Relaxed structures from a DFT study of an adlayer of atomic F on Cu(111)

They can include metastable forms and reference structures, such as a clean host or a free molecule. Learned potentials proposed many of the starting structures, and made any amorphous part.

A slab (Cu64F8), relaxed in rev-vdW-DF2 with the first 32 atoms held:
72
Lattice="10.2041 0 0 -5.102 8.837 0 0 0 20" pbc="T T F"
Cu 1.276 0.736 6
Cu 3.826 0.736 6
Cu 6.378 0.736 6
Cu 8.929 0.736 6
Cu 0 2.946 6
Cu 2.551 2.946 6
Cu 5.102 2.946 6
Cu 7.653 2.946 6
Cu -1.276 5.155 6
Cu 1.275 5.155 6
Cu 3.826 5.155 6
Cu 6.378 5.155 6
Cu -2.551 7.364 6
Cu 0 7.364 6
Cu 2.551 7.364 6
Cu 5.102 7.364 6
Cu 0 0 8.083
Cu 2.551 0 8.083
Cu 5.102 0 8.083
Cu 7.653 0 8.083
Cu -1.276 2.209 8.083
Cu 1.275 2.209 8.083
Cu 3.826 2.209 8.083
Cu 6.378 2.209 8.083
Cu -2.551 4.418 8.083
Cu 0 4.418 8.083
Cu 2.551 4.418 8.083
Cu 5.102 4.418 8.083
Cu -3.827 6.628 8.083
Cu -1.276 6.628 8.083
Cu 1.276 6.628 8.083
Cu 3.826 6.628 8.083
Cu -2.557 5.895 10.143
Cu 0.012 5.884 10.133
Cu -1.282 8.104 10.143
Cu 0.001 1.456 10.179
Cu 2.533 1.48 10.179
Cu 5.108 1.491 10.16
Cu 7.679 1.458 10.156
Cu -1.279 3.689 10.162
Cu 1.29 3.67 10.153
Cu 3.84 3.674 10.192
Cu 6.364 3.668 10.16
Cu 2.569 5.885 10.153
Cu 5.086 5.904 10.179
Cu -3.826 8.1 10.195
Cu 1.268 8.1 10.162
Cu 3.841 8.108 10.179
Cu 1.221 5.186 12.149
Cu 3.845 0.671 12.156
Cu 6.38 0.678 12.183
Cu 0.004 2.994 12.176
Cu 7.705 2.973 12.183
Cu -1.274 5.108 12.199
Cu 6.444 5.171 12.156
Cu -2.518 7.345 12.198
Cu 2.511 7.337 12.176
Cu 0.041 7.386 12.199
Cu 8.925 0.739 12.273
Cu 1.297 0.754 12.278
Cu 2.514 2.928 12.251
Cu 5.125 2.933 12.3
Cu 3.824 5.196 12.251
Cu 5.097 7.336 12.278
F 3.75 1.972 13.621
F 6.749 1.995 13.616
F 2.363 4.527 13.609
F 5.269 4.604 13.621
F -1.026 6.483 13.634
F -3.715 8.035 13.649
F -0.035 1.721 13.664
F 3.593 8.008 13.664

A slab (Cu64F8), relaxed in rev-vdW-DF2 with the first 32 atoms held:
72
Lattice="10.2041 0 0 -5.102 8.837 0 0 0 20" pbc="T T F"
Cu 1.276 0.736 6
Cu 3.826 0.736 6
Cu 6.378 0.736 6
Cu 8.929 0.736 6
Cu 0 2.946 6
Cu 2.551 2.946 6
Cu 5.102 2.946 6
Cu 7.653 2.946 6
Cu -1.276 5.155 6
Cu 1.275 5.155 6
Cu 3.826 5.155 6
Cu 6.378 5.155 6
Cu -2.551 7.364 6
Cu 0 7.364 6
Cu 2.551 7.364 6
Cu 5.102 7.364 6
Cu 0 0 8.083
Cu 2.551 0 8.083
Cu 5.102 0 8.083
Cu 7.653 0 8.083
Cu -1.276 2.209 8.083
Cu 1.275 2.209 8.083
Cu 3.826 2.209 8.083
Cu 6.378 2.209 8.083
Cu -2.551 4.418 8.083
Cu 0 4.418 8.083
Cu 2.551 4.418 8.083
Cu 5.102 4.418 8.083
Cu -3.827 6.628 8.083
Cu -1.276 6.628 8.083
Cu 1.276 6.628 8.083
Cu 3.826 6.628 8.083
Cu 1.262 3.68 10.131
Cu 3.813 8.099 10.131
Cu 0.01 1.464 10.157
Cu 2.537 1.48 10.168
Cu 5.096 1.485 10.19
Cu 7.65 1.474 10.164
Cu -1.302 3.693 10.164
Cu 3.846 3.68 10.171
Cu 6.382 3.675 10.167
Cu -2.557 5.903 10.19
Cu -0.003 5.892 10.164
Cu 2.561 5.882 10.157
Cu 5.088 5.899 10.168
Cu -3.807 8.099 10.171
Cu -1.271 8.093 10.166
Cu 1.249 8.111 10.164
Cu 6.378 0.685 12.226
Cu 8.889 0.75 12.166
Cu 3.862 0.775 12.174
Cu 0.026 2.929 12.157
Cu 2.538 2.913 12.174
Cu 7.657 2.954 12.242
Cu -1.275 5.103 12.226
Cu 1.236 5.168 12.166
Cu 6.413 5.194 12.173
Cu 2.578 7.347 12.158
Cu 5.089 7.331 12.174
Cu 0.004 7.372 12.241
Cu 1.244 0.783 12.257
Cu 5.052 2.955 12.276
Cu 3.795 5.202 12.257
Cu -2.601 7.374 12.276
F 2.647 0.256 13.635
F 6.362 2.126 13.627
F 2.309 4.303 13.609
F 5.198 4.677 13.636
F -1.29 6.544 13.627
F 4.86 8.721 13.609
F -1.098 3.457 13.678
F 1.453 7.878 13.677

A slab (Cu64F10), relaxed in rev-vdW-DF2 with the first 32 atoms held:
74
Lattice="10.2041 0 0 -5.102 8.837 0 0 0 20" pbc="T T F"
Cu 1.276 0.736 6
Cu 3.826 0.736 6
Cu 6.378 0.736 6
Cu 8.929 0.736 6
Cu 0 2.946 6
Cu 2.551 2.946 6
Cu 5.102 2.946 6
Cu 7.653 2.946 6
Cu -1.276 5.155 6
Cu 1.275 5.155 6
Cu 3.826 5.155 6
Cu 6.378 5.155 6
Cu -2.551 7.364 6
Cu 0 7.364 6
Cu 2.551 7.364 6
Cu 5.102 7.364 6
Cu 0 0 8.083
Cu 2.551 0 8.083
Cu 5.102 0 8.083
Cu 7.653 0 8.083
Cu -1.276 2.209 8.083
Cu 1.275 2.209 8.083
Cu 3.826 2.209 8.083
Cu 6.378 2.209 8.083
Cu -2.551 4.418 8.083
Cu 0 4.418 8.083
Cu 2.551 4.418 8.083
Cu 5.102 4.418 8.083
Cu -3.827 6.628 8.083
Cu -1.276 6.628 8.083
Cu 1.276 6.628 8.083
Cu 3.826 6.628 8.083
Cu -1.279 3.688 10.13
Cu 3.812 3.674 10.148
Cu 2.53 5.893 10.133
Cu 1.258 8.097 10.15
Cu -0.001 1.457 10.163
Cu 2.562 1.484 10.205
Cu 5.1 1.451 10.159
Cu 7.648 1.468 10.158
Cu 1.294 3.68 10.168
Cu 6.374 3.691 10.151
Cu -2.549 5.904 10.17
Cu -0.005 5.887 10.185
Cu 5.112 5.893 10.152
Cu -3.825 8.114 10.182
Cu -1.29 8.107 10.193
Cu 3.832 8.106 10.153
Cu -0.06 2.978 12.13
Cu 5.141 2.976 12.13
Cu 3.874 5.181 12.13
Cu 2.503 7.342 12.142
Cu 1.215 0.754 12.247
Cu 6.414 0.751 12.208
Cu 7.648 2.92 12.166
Cu 6.325 5.103 12.237
Cu -1.278 5.157 12.208
Cu 1.27 5.163 12.227
Cu -2.535 7.324 12.242
Cu -0.005 7.331 12.217
Cu 5.065 7.405 12.2
Cu 8.957 0.726 12.251
Cu 3.866 0.757 12.279
Cu 2.545 2.985 12.324
F 7.755 1.511 13.636
F 0.993 2.341 13.619
F 4.071 2.4 13.619
F 7.701 4.327 13.595
F 2.704 4.798 13.617
F 6.242 6.569 13.586
F 3.647 7.801 13.627
F 0.226 8.72 13.618
F -2.605 8.832 13.582
F -0.015 5.82 13.659

A slab (Cu64F10), relaxed in rev-vdW-DF2 with the first 32 atoms held:
74
Lattice="10.2041 0 0 -5.102 8.837 0 0 0 20" pbc="T T F"
Cu 1.276 0.736 6
Cu 3.826 0.736 6
Cu 6.378 0.736 6
Cu 8.929 0.736 6
Cu 0 2.946 6
Cu 2.551 2.946 6
Cu 5.102 2.946 6
Cu 7.653 2.946 6
Cu -1.276 5.155 6
Cu 1.275 5.155 6
Cu 3.826 5.155 6
Cu 6.378 5.155 6
Cu -2.551 7.364 6
Cu 0 7.364 6
Cu 2.551 7.364 6
Cu 5.102 7.364 6
Cu 0 0 8.083
Cu 2.551 0 8.083
Cu 5.102 0 8.083
Cu 7.653 0 8.083
Cu -1.276 2.209 8.083
Cu 1.275 2.209 8.083
Cu 3.826 2.209 8.083
Cu 6.378 2.209 8.083
Cu -2.551 4.418 8.083
Cu 0 4.418 8.083
Cu 2.551 4.418 8.083
Cu 5.102 4.418 8.083
Cu -3.827 6.628 8.083
Cu -1.276 6.628 8.083
Cu 1.276 6.628 8.083
Cu 3.826 6.628 8.083
Cu 5.09 1.47 10.143
Cu 7.662 1.473 10.145
Cu -1.274 3.68 10.148
Cu 3.817 3.676 10.146
Cu 0.003 5.907 10.147
Cu 2.542 5.91 10.15
Cu 0.01 1.467 10.184
Cu 2.535 1.467 10.192
Cu 1.274 3.675 10.165
Cu 6.377 3.681 10.156
Cu -2.555 5.901 10.155
Cu 5.104 5.899 10.153
Cu -3.826 8.09 10.198
Cu -1.284 8.103 10.19
Cu 1.275 8.093 10.169
Cu 3.831 8.101 10.189
Cu 6.369 0.776 12.147
Cu -1.267 5.106 12.144
Cu 3.816 5.099 12.139
Cu 3.896 0.747 12.231
Cu 8.851 0.746 12.228
Cu 0.032 2.962 12.223
Cu 2.509 2.962 12.226
Cu 5.112 2.958 12.181
Cu 7.635 2.961 12.186
Cu 6.373 5.11 12.181
Cu 1.274 5.202 12.168
Cu 0.028 7.378 12.24
Cu 2.519 7.377 12.245
Cu 1.266 0.769 12.263
Cu -2.511 7.311 12.271
Cu 5.054 7.307 12.267
F 2.634 0.027 13.58
F 10.097 0.01 13.582
F -1.292 2.365 13.602
F 3.832 2.382 13.605
F 6.38 3.635 13.639
F 1.258 3.922 13.645
F -0.929 6.294 13.635
F 3.452 6.265 13.635
F 6.371 6.465 13.601
F 1.295 8.375 13.658

A slab (Cu64F10), relaxed in rev-vdW-DF2 with the first 32 atoms held:
74
Lattice="10.2041 0 0 -5.102 8.837 0 0 0 20" pbc="T T F"
Cu 1.276 0.736 6
Cu 3.826 0.736 6
Cu 6.378 0.736 6
Cu 8.929 0.736 6
Cu 0 2.946 6
Cu 2.551 2.946 6
Cu 5.102 2.946 6
Cu 7.653 2.946 6
Cu -1.276 5.155 6
Cu 1.275 5.155 6
Cu 3.826 5.155 6
Cu 6.378 5.155 6
Cu -2.551 7.364 6
Cu 0 7.364 6
Cu 2.551 7.364 6
Cu 5.102 7.364 6
Cu 0 0 8.083
Cu 2.551 0 8.083
Cu 5.102 0 8.083
Cu 7.653 0 8.083
Cu -1.276 2.209 8.083
Cu 1.275 2.209 8.083
Cu 3.826 2.209 8.083
Cu 6.378 2.209 8.083
Cu -2.551 4.418 8.083
Cu 0 4.418 8.083
Cu 2.551 4.418 8.083
Cu 5.102 4.418 8.083
Cu -3.827 6.628 8.083
Cu -1.276 6.628 8.083
Cu 1.276 6.628 8.083
Cu 3.826 6.628 8.083
Cu -1.263 3.68 10.142
Cu 6.369 3.693 10.147
Cu -2.562 5.884 10.143
Cu -3.836 8.092 10.131
Cu -0.014 1.489 10.158
Cu 2.567 1.475 10.158
Cu 5.103 1.468 10.178
Cu 7.651 1.457 10.159
Cu 1.267 3.692 10.182
Cu 3.813 3.677 10.171
Cu 0.02 5.905 10.158
Cu 2.548 5.883 10.197
Cu 5.082 5.885 10.174
Cu -1.272 8.105 10.159
Cu 1.28 8.111 10.175
Cu 3.829 8.102 10.182
Cu 1.269 0.669 12.124
Cu 7.644 3.005 12.133
Cu -1.323 5.189 12.134
Cu 8.948 0.749 12.245
Cu 2.55 2.872 12.226
Cu 5.084 2.916 12.179
Cu 6.439 5.136 12.241
Cu 3.832 5.186 12.248
Cu -2.541 7.371 12.152
Cu -0.018 7.401 12.205
Cu 2.571 7.384 12.22
Cu 5.086 7.356 12.199
Cu 3.784 0.747 12.276
Cu 6.42 0.74 12.257
Cu -0.039 2.914 12.251
Cu 1.211 5.157 12.282
F 5.161 1.474 13.625
F 7.901 1.822 13.631
F 1.173 1.895 13.613
F 2.545 4.332 13.571
F 5.189 4.346 13.584
F -0.415 4.368 13.623
F -3.792 6.716 13.588
F 1.258 6.789 13.615
F -1.344 8.04 13.634
F 3.884 8.096 13.655

A slab (Cu64F10), relaxed in rev-vdW-DF2 with the first 32 atoms held:
74
Lattice="10.2041 0 0 -5.102 8.837 0 0 0 20" pbc="T T F"
Cu 1.276 0.736 6
Cu 3.826 0.736 6
Cu 6.378 0.736 6
Cu 8.929 0.736 6
Cu 0 2.946 6
Cu 2.551 2.946 6
Cu 5.102 2.946 6
Cu 7.653 2.946 6
Cu -1.276 5.155 6
Cu 1.275 5.155 6
Cu 3.826 5.155 6
Cu 6.378 5.155 6
Cu -2.551 7.364 6
Cu 0 7.364 6
Cu 2.551 7.364 6
Cu 5.102 7.364 6
Cu 0 0 8.083
Cu 2.551 0 8.083
Cu 5.102 0 8.083
Cu 7.653 0 8.083
Cu -1.276 2.209 8.083
Cu 1.275 2.209 8.083
Cu 3.826 2.209 8.083
Cu 6.378 2.209 8.083
Cu -2.551 4.418 8.083
Cu 0 4.418 8.083
Cu 2.551 4.418 8.083
Cu 5.102 4.418 8.083
Cu -3.827 6.628 8.083
Cu -1.276 6.628 8.083
Cu 1.276 6.628 8.083
Cu 3.826 6.628 8.083
Cu 5.088 1.473 10.132
Cu 3.797 3.677 10.136
Cu 6.387 3.687 10.146
Cu 2.532 5.873 10.134
Cu 5.102 5.892 10.144
Cu 1.266 8.09 10.137
Cu 3.826 8.108 10.146
Cu 0.01 1.472 10.161
Cu 2.553 1.465 10.203
Cu 7.668 1.483 10.157
Cu -1.27 3.696 10.164
Cu 1.267 3.677 10.203
Cu -2.552 5.91 10.185
Cu -0.009 5.901 10.2
Cu -3.814 8.096 10.177
Cu -1.262 8.108 10.203
Cu 6.43 0.77 12.111
Cu 5.143 2.977 12.122
Cu 3.772 5.126 12.141
Cu 2.593 7.38 12.128
Cu 8.873 0.682 12.219
Cu 1.234 0.778 12.236
Cu -0.01 2.946 12.215
Cu 7.582 2.929 12.217
Cu -1.262 5.112 12.237
Cu 1.271 5.143 12.248
Cu 6.326 5.198 12.198
Cu 5.106 7.307 12.189
Cu 3.89 0.798 12.278
Cu 2.539 2.951 12.257
Cu -2.577 7.362 12.262
Cu 0.072 7.394 12.285
F 2.532 0.108 13.585
F 5.418 0.195 13.627
F 8.886 2.188 13.578
F 3.996 2.685 13.636
F 7.456 4.404 13.596
F 4.846 5.751 13.626
F -1.228 6.58 13.589
F 1.718 6.553 13.631
F 4.99 8.678 13.597
F 1.224 3.652 13.673

A slab (Cu64F12), relaxed in rev-vdW-DF2 with the first 32 atoms held:
76
Lattice="10.2041 0 0 -5.102 8.837 0 0 0 20" pbc="T T F"
Cu 1.276 0.736 6
Cu 3.826 0.736 6
Cu 6.378 0.736 6
Cu 8.929 0.736 6
Cu 0 2.946 6
Cu 2.551 2.946 6
Cu 5.102 2.946 6
Cu 7.653 2.946 6
Cu -1.276 5.155 6
Cu 1.275 5.155 6
Cu 3.826 5.155 6
Cu 6.378 5.155 6
Cu -2.551 7.364 6
Cu 0 7.364 6
Cu 2.551 7.364 6
Cu 5.102 7.364 6
Cu 0 0 8.083
Cu 2.551 0 8.083
Cu 5.102 0 8.083
Cu 7.653 0 8.083
Cu -1.276 2.209 8.083
Cu 1.275 2.209 8.083
Cu 3.826 2.209 8.083
Cu 6.378 2.209 8.083
Cu -2.551 4.418 8.083
Cu 0 4.418 8.083
Cu 2.551 4.418 8.083
Cu 5.102 4.418 8.083
Cu -3.827 6.628 8.083
Cu -1.276 6.628 8.083
Cu 1.276 6.628 8.083
Cu 3.826 6.628 8.083
Cu -2.564 5.897 10.123
Cu -0.002 5.907 10.148
Cu 5.096 5.904 10.144
Cu -0.005 1.479 10.185
Cu 2.547 1.47 10.155
Cu 5.093 1.488 10.174
Cu 7.661 1.46 10.166
Cu -1.271 3.67 10.151
Cu 1.261 3.69 10.165
Cu 3.834 3.684 10.154
Cu 6.37 3.672 10.163
Cu 2.536 5.896 10.165
Cu -3.841 8.112 10.162
Cu -1.276 8.114 10.164
Cu 1.275 8.101 10.166
Cu 3.827 8.1 10.189
Cu -1.348 5.195 12.122
Cu 1.349 0.733 12.213
Cu 3.788 0.752 12.249
Cu 6.336 0.762 12.183
Cu 2.578 2.974 12.152
Cu 7.634 2.957 12.182
Cu 1.273 5.127 12.233
Cu 3.807 5.142 12.153
Cu 6.369 5.13 12.163
Cu 5.138 7.323 12.236
Cu -2.541 7.373 12.158
Cu -0.04 7.374 12.211
Cu 2.544 7.368 12.239
Cu 8.936 0.725 12.252
Cu 0.018 2.961 12.269
Cu 5.096 2.978 12.31
F 7.509 0.063 13.576
F 5.082 1.421 13.617
F 1.472 2.229 13.592
F 8.844 2.268 13.571
F 3.705 3.788 13.623
F 6.534 3.77 13.628
F -0.264 4.58 13.561
F -3.598 6.484 13.579
F 3.851 6.5 13.57
F 1.178 6.604 13.566
F -1.339 8.026 13.623
F -4.966 8.823 13.565

A slab (Cu64F12), relaxed in rev-vdW-DF2 with the first 32 atoms held:
76
Lattice="10.2041 0 0 -5.102 8.837 0 0 0 20" pbc="T T F"
Cu 1.276 0.736 6
Cu 3.826 0.736 6
Cu 6.378 0.736 6
Cu 8.929 0.736 6
Cu 0 2.946 6
Cu 2.551 2.946 6
Cu 5.102 2.946 6
Cu 7.653 2.946 6
Cu -1.276 5.155 6
Cu 1.275 5.155 6
Cu 3.826 5.155 6
Cu 6.378 5.155 6
Cu -2.551 7.364 6
Cu 0 7.364 6
Cu 2.551 7.364 6
Cu 5.102 7.364 6
Cu 0 0 8.083
Cu 2.551 0 8.083
Cu 5.102 0 8.083
Cu 7.653 0 8.083
Cu -1.276 2.209 8.083
Cu 1.275 2.209 8.083
Cu 3.826 2.209 8.083
Cu 6.378 2.209 8.083
Cu -2.551 4.418 8.083
Cu 0 4.418 8.083
Cu 2.551 4.418 8.083
Cu 5.102 4.418 8.083
Cu -3.827 6.628 8.083
Cu -1.276 6.628 8.083
Cu 1.276 6.628 8.083
Cu 3.826 6.628 8.083
Cu 7.64 1.48 10.126
Cu -0.013 5.899 10.126
Cu 0.012 1.474 10.156
Cu 2.54 1.479 10.192
Cu 5.09 1.477 10.151
Cu -1.276 3.682 10.154
Cu 1.28 3.671 10.156
Cu 3.818 3.687 10.197
Cu 6.368 3.69 10.151
Cu -2.563 5.895 10.151
Cu 2.563 5.892 10.156
Cu 5.091 5.898 10.192
Cu -3.835 8.105 10.197
Cu -1.285 8.109 10.151
Cu 1.275 8.1 10.154
Cu 3.832 8.089 10.156
Cu 8.858 0.777 12.117
Cu 1.205 5.195 12.117
Cu 3.875 0.708 12.194
Cu 6.376 0.714 12.179
Cu 5.158 2.913 12.202
Cu -0.034 2.965 12.201
Cu 7.671 2.958 12.179
Cu -1.277 5.132 12.179
Cu 6.426 5.127 12.194
Cu -2.495 7.332 12.203
Cu 0.019 7.376 12.179
Cu 2.517 7.383 12.201
Cu 1.242 0.732 12.285
Cu 2.538 2.976 12.285
Cu 3.793 5.15 12.286
Cu 5.089 7.395 12.285
F 9.868 0.194 13.602
F 6.685 2.031 13.607
F 3.899 2.154 13.559
F 1.146 2.284 13.597
F -1.289 3.689 13.622
F 5.186 4.383 13.559
F 2.215 4.612 13.602
F -0.969 6.45 13.606
F -3.755 6.573 13.559
F 3.697 6.702 13.597
F 1.262 8.108 13.622
F -2.468 8.802 13.559

A slab (Cu64F12), relaxed in rev-vdW-DF2 with the first 32 atoms held:
76
Lattice="10.2041 0 0 -5.102 8.837 0 0 0 20" pbc="T T F"
Cu 1.276 0.736 6
Cu 3.826 0.736 6
Cu 6.378 0.736 6
Cu 8.929 0.736 6
Cu 0 2.946 6
Cu 2.551 2.946 6
Cu 5.102 2.946 6
Cu 7.653 2.946 6
Cu -1.276 5.155 6
Cu 1.275 5.155 6
Cu 3.826 5.155 6
Cu 6.378 5.155 6
Cu -2.551 7.364 6
Cu 0 7.364 6
Cu 2.551 7.364 6
Cu 5.102 7.364 6
Cu 0 0 8.083
Cu 2.551 0 8.083
Cu 5.102 0 8.083
Cu 7.653 0 8.083
Cu -1.276 2.209 8.083
Cu 1.275 2.209 8.083
Cu 3.826 2.209 8.083
Cu 6.378 2.209 8.083
Cu -2.551 4.418 8.083
Cu 0 4.418 8.083
Cu 2.551 4.418 8.083
Cu 5.102 4.418 8.083
Cu -3.827 6.628 8.083
Cu -1.276 6.628 8.083
Cu 1.276 6.628 8.083
Cu 3.826 6.628 8.083
Cu -1.286 3.678 10.14
Cu -2.557 5.895 10.133
Cu -0.002 5.902 10.14
Cu 5.101 5.901 10.146
Cu -3.835 8.097 10.146
Cu -0.01 1.478 10.156
Cu 2.556 1.476 10.168
Cu 5.081 1.485 10.192
Cu 7.655 1.467 10.158
Cu 1.272 3.684 10.165
Cu 3.826 3.676 10.168
Cu 6.358 3.669 10.176
Cu 2.542 5.897 10.156
Cu -1.274 8.124 10.176
Cu 1.282 8.102 10.158
Cu 3.834 8.096 10.182
Cu 1.287 0.748 12.139
Cu 3.822 5.139 12.139
Cu -1.331 5.187 12.139
Cu 8.928 0.727 12.225
Cu 6.336 0.761 12.172
Cu 0.039 2.944 12.216
Cu 2.503 2.973 12.234
Cu 7.639 2.957 12.189
Cu 1.296 5.122 12.217
Cu 6.38 5.131 12.171
Cu 5.153 7.335 12.246
Cu -2.529 7.374 12.171
Cu -0.017 7.371 12.189
Cu 2.559 7.37 12.225
Cu 3.789 0.737 12.344
Cu 5.083 2.978 12.344
F -1.278 2.283 13.547
F -0.189 4.527 13.542
F 1.21 6.593 13.547
F 0.123 0.027 13.557
F 7.528 0.072 13.562
F 5.174 1.431 13.647
F 2.352 1.533 13.632
F 3.674 3.825 13.632
F 6.557 3.776 13.64
F -3.601 6.498 13.584
F 3.865 6.508 13.557
F -1.267 7.898 13.64

A slab (Cu64F12), relaxed in rev-vdW-DF2 with the first 32 atoms held:
76
Lattice="10.2041 0 0 -5.102 8.837 0 0 0 20" pbc="T T F"
Cu 1.276 0.736 6
Cu 3.826 0.736 6
Cu 6.378 0.736 6
Cu 8.929 0.736 6
Cu 0 2.946 6
Cu 2.551 2.946 6
Cu 5.102 2.946 6
Cu 7.653 2.946 6
Cu -1.276 5.155 6
Cu 1.275 5.155 6
Cu 3.826 5.155 6
Cu 6.378 5.155 6
Cu -2.551 7.364 6
Cu 0 7.364 6
Cu 2.551 7.364 6
Cu 5.102 7.364 6
Cu 0 0 8.083
Cu 2.551 0 8.083
Cu 5.102 0 8.083
Cu 7.653 0 8.083
Cu -1.276 2.209 8.083
Cu 1.275 2.209 8.083
Cu 3.826 2.209 8.083
Cu 6.378 2.209 8.083
Cu -2.551 4.418 8.083
Cu 0 4.418 8.083
Cu 2.551 4.418 8.083
Cu 5.102 4.418 8.083
Cu -3.827 6.628 8.083
Cu -1.276 6.628 8.083
Cu 1.276 6.628 8.083
Cu 3.826 6.628 8.083
Cu -1.282 8.109 10.147
Cu 3.82 8.108 10.147
Cu -0.003 1.474 10.174
Cu 2.543 1.475 10.174
Cu 5.1 1.474 10.174
Cu 7.644 1.475 10.174
Cu -1.28 3.691 10.163
Cu 1.271 3.687 10.156
Cu 3.822 3.691 10.163
Cu 6.373 3.687 10.156
Cu -2.555 5.89 10.159
Cu -0.004 5.889 10.155
Cu 2.546 5.89 10.159
Cu 5.098 5.889 10.155
Cu -3.831 8.112 10.155
Cu 1.271 8.112 10.155
Cu 3.818 0.72 12.23
Cu 8.919 0.719 12.23
Cu -0.008 2.936 12.197
Cu 2.538 2.938 12.194
Cu 5.095 2.937 12.196
Cu 7.639 2.938 12.193
Cu -1.283 5.203 12.226
Cu 1.264 5.219 12.21
Cu 3.819 5.203 12.225
Cu 6.366 5.22 12.21
Cu -2.569 7.398 12.168
Cu 0.002 7.399 12.165
Cu 2.533 7.397 12.168
Cu 5.103 7.399 12.166
Cu 1.266 0.715 12.27
Cu 6.368 0.715 12.271
F 7.614 4.398 13.549
F -0.029 1.515 13.608
F 2.571 1.522 13.605
F 5.073 1.519 13.609
F 7.673 1.525 13.605
F 0.008 4.392 13.557
F 2.513 4.397 13.551
F 5.11 4.394 13.553
F -1.285 6.866 13.58
F 3.817 6.865 13.58
F -3.834 7.853 13.632
F 1.269 7.854 13.631

A slab (Cu64F14), relaxed in rev-vdW-DF2 with the first 32 atoms held:
78
Lattice="10.2041 0 0 -5.102 8.837 0 0 0 20" pbc="T T F"
Cu 1.276 0.736 6
Cu 3.826 0.736 6
Cu 6.378 0.736 6
Cu 8.929 0.736 6
Cu 0 2.946 6
Cu 2.551 2.946 6
Cu 5.102 2.946 6
Cu 7.653 2.946 6
Cu -1.276 5.155 6
Cu 1.275 5.155 6
Cu 3.826 5.155 6
Cu 6.378 5.155 6
Cu -2.551 7.364 6
Cu 0 7.364 6
Cu 2.551 7.364 6
Cu 5.102 7.364 6
Cu 0 0 8.083
Cu 2.551 0 8.083
Cu 5.102 0 8.083
Cu 7.653 0 8.083
Cu -1.276 2.209 8.083
Cu 1.275 2.209 8.083
Cu 3.826 2.209 8.083
Cu 6.378 2.209 8.083
Cu -2.551 4.418 8.083
Cu 0 4.418 8.083
Cu 2.551 4.418 8.083
Cu 5.102 4.418 8.083
Cu -3.827 6.628 8.083
Cu -1.276 6.628 8.083
Cu 1.276 6.628 8.083
Cu 3.826 6.628 8.083
Cu -0.014 1.48 10.148
Cu 2.55 1.48 10.146
Cu -2.558 5.888 10.149
Cu 5.095 5.888 10.146
Cu -3.833 8.104 10.132
Cu -1.277 8.108 10.149
Cu 3.813 8.108 10.148
Cu 5.103 1.481 10.175
Cu 7.64 1.48 10.177
Cu -1.284 3.684 10.174
Cu 1.27 3.683 10.155
Cu 3.824 3.683 10.174
Cu 6.37 3.677 10.175
Cu -0.007 5.895 10.154
Cu 2.547 5.895 10.155
Cu 1.269 8.107 10.174
Cu 1.262 0.702 12.153
Cu 3.757 0.713 12.196
Cu 6.363 0.736 12.239
Cu 8.972 0.711 12.199
Cu 0.01 2.929 12.205
Cu 2.517 2.93 12.205
Cu 5.079 2.959 12.245
Cu 7.646 2.958 12.239
Cu -1.295 5.19 12.203
Cu 1.264 5.161 12.171
Cu 3.823 5.192 12.205
Cu 6.363 5.226 12.196
Cu -2.599 7.391 12.156
Cu -0.04 7.363 12.203
Cu 2.57 7.363 12.205
Cu 5.125 7.392 12.153
F 4.99 0.009 13.544
F 7.719 0.012 13.544
F 3.751 2.144 13.548
F 8.951 2.146 13.544
F -0.032 4.422 13.524
F 2.54 4.425 13.524
F 5.12 4.517 13.548
F 7.589 4.511 13.544
F 1.256 6.653 13.524
F 1.248 2.004 13.567
F 6.352 2.224 13.574
F -1.473 6.742 13.565
F 3.99 6.754 13.567
F -3.833 8.104 13.597

A slab (Cu64F14), relaxed in rev-vdW-DF2 with the first 32 atoms held:
78
Lattice="10.2041 0 0 -5.102 8.837 0 0 0 20" pbc="T T F"
Cu 1.276 0.736 6
Cu 3.826 0.736 6
Cu 6.378 0.736 6
Cu 8.929 0.736 6
Cu 0 2.946 6
Cu 2.551 2.946 6
Cu 5.102 2.946 6
Cu 7.653 2.946 6
Cu -1.276 5.155 6
Cu 1.275 5.155 6
Cu 3.826 5.155 6
Cu 6.378 5.155 6
Cu -2.551 7.364 6
Cu 0 7.364 6
Cu 2.551 7.364 6
Cu 5.102 7.364 6
Cu 0 0 8.083
Cu 2.551 0 8.083
Cu 5.102 0 8.083
Cu 7.653 0 8.083
Cu -1.276 2.209 8.083
Cu 1.275 2.209 8.083
Cu 3.826 2.209 8.083
Cu 6.378 2.209 8.083
Cu -2.551 4.418 8.083
Cu 0 4.418 8.083
Cu 2.551 4.418 8.083
Cu 5.102 4.418 8.083
Cu -3.827 6.628 8.083
Cu -1.276 6.628 8.083
Cu 1.276 6.628 8.083
Cu 3.826 6.628 8.083
Cu -0.006 1.474 10.147
Cu 2.547 1.469 10.149
Cu 7.648 1.476 10.145
Cu -1.284 3.686 10.145
Cu 1.276 3.691 10.146
Cu -0.01 5.9 10.149
Cu 5.091 1.478 10.15
Cu 3.819 3.688 10.168
Cu 6.364 3.694 10.155
Cu -2.562 5.894 10.169
Cu 2.547 5.891 10.165
Cu 5.106 5.9 10.178
Cu -3.835 8.099 10.168
Cu -1.28 8.103 10.172
Cu 1.269 8.098 10.151
Cu 3.826 8.092 10.155
Cu 6.364 0.739 12.16
Cu 1.266 0.754 12.181
Cu 3.812 0.764 12.211
Cu 8.916 0.801 12.174
Cu -0.062 2.923 12.17
Cu 5.104 2.946 12.19
Cu 7.695 2.92 12.176
Cu 2.521 3.008 12.192
Cu 1.308 5.119 12.196
Cu 3.764 5.134 12.207
Cu 6.372 5.142 12.245
Cu -1.273 5.156 12.179
Cu -2.566 7.369 12.208
Cu 0.005 7.356 12.211
Cu 2.543 7.38 12.195
Cu 5.077 7.383 12.249
F 2.514 0.034 13.538
F 5.096 0.021 13.532
F 7.679 0.072 13.522
F 10.129 0.122 13.546
F 6.433 2.23 13.52
F 1.226 2.297 13.524
F 3.737 2.316 13.541
F 7.703 4.326 13.543
F 0.032 4.367 13.522
F 5.004 4.427 13.55
F 1.298 6.533 13.543
F -1.286 6.612 13.537
F 3.763 6.569 13.556
F 6.346 6.632 13.566
